Relaxed surfaces of ZrNb5C5 (Cm)

Miller indices refer to the conventional cell with roughly a = 5.5 Å, b = 9.6 Å, c = 5.5 Å, beta = 109.6°. A slab's termination, or an adsorbate's site, needn't be the most stable one. Unless it was free, the lattice is the bulk crystal's, which may come from another functional.

A (131) slab (20 C, 20 Nb and 4 Zr atoms), relaxed in RPBE with the first 22 atoms held:
44
Lattice="7.1821 0 0 2.8335 8.5765 0 0 0 22.0463" pbc="T T F"
C 7.125 7.145 6.237
C 2.892 1.397 6.34
C 5.783 2.874 6.263
C 8.586 4.34 6.331
C 2.866 8.553 6.269
Nb 5.084 0.726 6.446
Zr 3.577 3.487 6.408
Nb 7.823 2.102 6.495
Nb 6.564 4.952 6.478
Nb 9.172 6.562 6.501
Nb 5.084 7.998 6.511
Nb 1.467 4.314 8.523
C 7.89 2.149 8.606
Nb 5.776 2.981 8.64
C 6.442 4.988 8.643
Zr 7.129 7.084 8.638
C 4.963 7.876 8.636
Nb 2.93 8.509 8.605
Nb 2.77 1.504 8.677
C 3.588 3.575 8.669
Nb 4.241 5.696 8.75
C 2.157 6.428 8.65
Nb 3.645 3.544 10.845
Nb 5.015 7.872 10.799
C 2.89 1.437 10.905
Zr 7.863 2.12 10.867
C 5.691 2.869 10.879
Nb 6.37 5.045 10.898
C 4.281 5.72 10.906
Nb 2.15 6.51 10.86
C 7.16 7.141 10.936
C 9.996 8.564 10.888
Nb 4.983 0.702 10.964
Nb 7.034 0.075 13.031
Nb 2.889 1.581 13.013
Nb 5.8 2.888 13.016
Nb 7.276 7.042 13.035
Nb 8.554 4.276 13.084
Zr 4.223 5.646 13.134
C 4.979 0.702 13.178
C 3.551 3.551 13.2
C 9.273 6.468 13.249
C 0.72 2.11 13.291
C 6.476 5.023 13.266

A (131) slab (20 C, 20 Nb and 4 Zr atoms), relaxed in RPBE with the first 22 atoms held:
44
Lattice="7.1821 0 0 2.8335 8.5765 0 0 0 22.0463" pbc="T T F"
C 0.725 2.113 6.221
C 4.98 0.701 6.318
C 3.55 3.553 6.329
C 6.474 5.026 6.259
C 9.274 6.468 6.272
Nb 8.558 4.276 6.435
Zr 4.218 5.65 6.408
Nb 7.037 0.076 6.47
Nb 2.891 1.58 6.497
Nb 5.807 2.894 6.496
Nb 7.275 7.043 6.484
Nb 4.98 0.692 8.523
C 2.896 1.424 8.623
Zr 7.868 2.08 8.635
C 5.702 2.873 8.637
Nb 6.342 5.077 8.596
Nb 2.166 6.554 8.633
C 7.161 7.148 8.604
C 2.832 8.56 8.63
Nb 3.668 3.505 8.668
C 4.28 5.722 8.667
Nb 5.039 7.887 8.75
Nb 2.813 1.501 10.83
Nb 4.26 5.687 10.802
C 0.717 2.147 10.92
Nb 5.768 2.929 10.857
C 3.593 3.578 10.893
C 6.458 4.974 10.882
C 2.159 6.425 10.885
Zr 7.146 7.111 10.856
C 4.968 7.888 10.908
Nb 2.89 8.54 10.887
Nb 1.473 4.302 10.963
Nb 7.831 2.103 13.02
Nb 6.568 4.947 13.025
Nb 9.172 6.564 13.013
Nb 5.081 8.001 13.008
Nb 5.089 0.728 13.075
Zr 3.578 3.485 13.128
C 2.893 1.398 13.189
C 8.589 4.337 13.167
C 5.79 2.872 13.263
C 7.125 7.141 13.273
C 2.867 8.553 13.251

A (131) slab with N added as an adsorbate (20 C, 1 N, 20 Nb and 4 Zr atoms), relaxed in RPBE with the first 22 atoms held:
45
Lattice="7.1821 0 0 2.8335 8.5765 0 0 0 22.0463" pbc="T T F"
C 7.125 7.145 6.237
C 2.892 1.397 6.34
C 5.783 2.874 6.263
C 8.586 4.34 6.331
C 2.866 8.553 6.269
Nb 5.084 0.726 6.446
Zr 3.577 3.487 6.408
Nb 7.823 2.102 6.495
Nb 6.564 4.952 6.478
Nb 9.172 6.562 6.501
Nb 5.084 7.998 6.511
Nb 1.467 4.314 8.523
C 7.89 2.149 8.606
Nb 5.776 2.981 8.64
C 6.442 4.988 8.643
Zr 7.129 7.084 8.638
C 4.963 7.876 8.636
Nb 2.93 8.509 8.605
Nb 2.77 1.504 8.677
C 3.588 3.575 8.669
Nb 4.241 5.696 8.75
C 2.157 6.428 8.65
Nb 5.004 0.713 10.948
C 2.891 1.433 10.903
Zr 7.863 2.14 10.858
C 5.689 2.872 10.883
Nb 3.64 3.543 10.864
Nb 6.37 5.034 10.899
C 4.278 5.721 10.907
Nb 9.321 6.493 10.854
C 7.16 7.144 10.939
Nb 5.007 7.873 10.859
C 10.001 8.563 10.886
Nb 7.166 0.026 13.005
Nb 2.853 1.481 12.998
Nb 5.767 2.889 13.007
Nb 7.189 7.082 13.019
C 5.023 0.709 13.112
Nb 8.587 4.265 13.098
Zr 4.247 5.73 13.133
C 3.55 3.531 13.227
C 6.492 5 13.217
C 9.248 6.464 13.225
N 4.988 7.891 13.178
C 7.886 2.148 13.255

A (131) slab with N added as an adsorbate (20 C, 1 N, 20 Nb and 4 Zr atoms), relaxed in RPBE with the first 22 atoms held:
45
Lattice="7.1821 0 0 2.8335 8.5765 0 0 0 22.0463" pbc="T T F"
C 0.725 2.113 6.221
C 4.98 0.701 6.318
C 3.55 3.553 6.329
C 6.474 5.026 6.259
C 9.274 6.468 6.272
Nb 8.558 4.276 6.435
Zr 4.218 5.65 6.408
Nb 7.037 0.076 6.47
Nb 2.891 1.58 6.497
Nb 5.807 2.894 6.496
Nb 7.275 7.043 6.484
Nb 4.98 0.692 8.523
C 2.896 1.424 8.623
Zr 7.868 2.08 8.635
C 5.702 2.873 8.637
Nb 6.342 5.077 8.596
Nb 2.166 6.554 8.633
C 7.161 7.148 8.604
C 2.832 8.56 8.63
Nb 3.668 3.505 8.668
C 4.28 5.722 8.667
Nb 5.039 7.887 8.75
Zr 7.167 7.128 10.85
Nb 2.812 1.496 10.853
C 0.714 2.144 10.928
Nb 5.77 2.917 10.861
C 3.592 3.578 10.909
C 6.461 4.983 10.881
Nb 4.267 5.695 10.855
C 2.162 6.42 10.885
C 4.971 7.885 10.898
Nb 2.884 8.557 10.881
Nb 1.455 4.29 10.957
Nb 7.854 2.091 13.02
Nb 6.471 5.003 13.002
Nb 9.306 6.521 12.991
Nb 5.054 7.897 12.994
Nb 5.035 0.721 13.074
Zr 3.599 3.57 13.139
C 8.557 4.326 13.112
C 7.186 0.018 13.204
C 2.883 1.388 13.22
C 5.791 2.854 13.21
N 4.266 5.76 13.197
C 7.169 7.155 13.245
